Relaxed crystal structures

Sr6V5MoO18 (P-3m1), relaxed in r2SCAN:
{"group": "P-3m1", "cell": {"a": 5.468, "c": 13.403}, "sites": [["Mo", "1a", 0, 0, 0], ["V", "1b", 0, 0, 0.5], ["V", "2d", "1/3", "2/3", 0.3343], ["V", "2d", "1/3", "2/3", 0.8281], ["Sr", "2c", 0, 0, 0.2572], ["Sr", "2d", "1/3", "2/3", 0.581], ["Sr", "2d", "1/3", "2/3", 0.0892], ["O", "6i", 0.8333, 0.1667, 0.0837], ["O", "6i", 0.4985, 0.5015, 0.2515], ["O", "6i", 0.1674, 0.8326, 0.4168]]}

Sr6V5ReO18 (P4/mmm), relaxed in r2SCAN:
{"group": "P4/mmm", "cell": {"a": 3.867, "c": 23.129}, "sites": [["Re", "1a", 0, 0, 0], ["V", "2g", 0, 0, 0.1719], ["V", "2g", 0, 0, 0.3355], ["V", "1b", 0, 0, 0.5], ["Sr", "2h", 0.5, 0.5, 0.093], ["Sr", "2h", 0.5, 0.5, 0.2545], ["Sr", "2h", 0.5, 0.5, 0.418], ["O", "2g", 0, 0, 0.0857], ["O", "2g", 0, 0, 0.2519], ["O", "2g", 0, 0, 0.4182], ["O", "2f", 0, 0.5, 0], ["O", "4i", 0, 0.5, 0.1693], ["O", "4i", 0, 0.5, 0.335], ["O", "2e", 0, 0.5, 0.5]]}

Sr4Ca2V5MoO18 (P4/mmm), relaxed in r2SCAN:
{"group": "P4/mmm", "cell": {"a": 3.839, "c": 23.186}, "sites": [["Mo", "1a", 0, 0, 0], ["V", "2g", 0, 0, 0.1725], ["V", "2g", 0, 0, 0.3341], ["V", "1b", 0, 0, 0.5], ["Sr", "2h", 0.5, 0.5, 0.0931], ["Ca", "2h", 0.5, 0.5, 0.2559], ["Sr", "2h", 0.5, 0.5, 0.4172], ["O", "2g", 0, 0, 0.0859], ["O", "2g", 0, 0, 0.2528], ["O", "2g", 0, 0, 0.4163], ["O", "2f", 0, 0.5, 0], ["O", "4i", 0, 0.5, 0.1713], ["O", "4i", 0, 0.5, 0.3325], ["O", "2e", 0, 0.5, 0.5]]}

Ti3V2O6 (C2/m), relaxed in r2SCAN:
{"group": "C2/m", "cell": {"a": 10.124, "b": 8.873, "c": 5.06, "beta": 100.14}, "sites": [["Ti", "4i", 0.2542, 0, 0.2931], ["Ti", "8j", 0.2466, 0.3554, 0.2563], ["V", "4g", 0, 0.1761, 0], ["V", "4h", 0, 0.3266, 0.5], ["O", "4i", 0.1297, 0, 0.906], ["O", "4i", 0.3966, 0, 0.6425], ["O", "8j", 0.134, 0.1743, 0.3706], ["O", "8j", 0.1386, 0.3255, 0.8654]]}
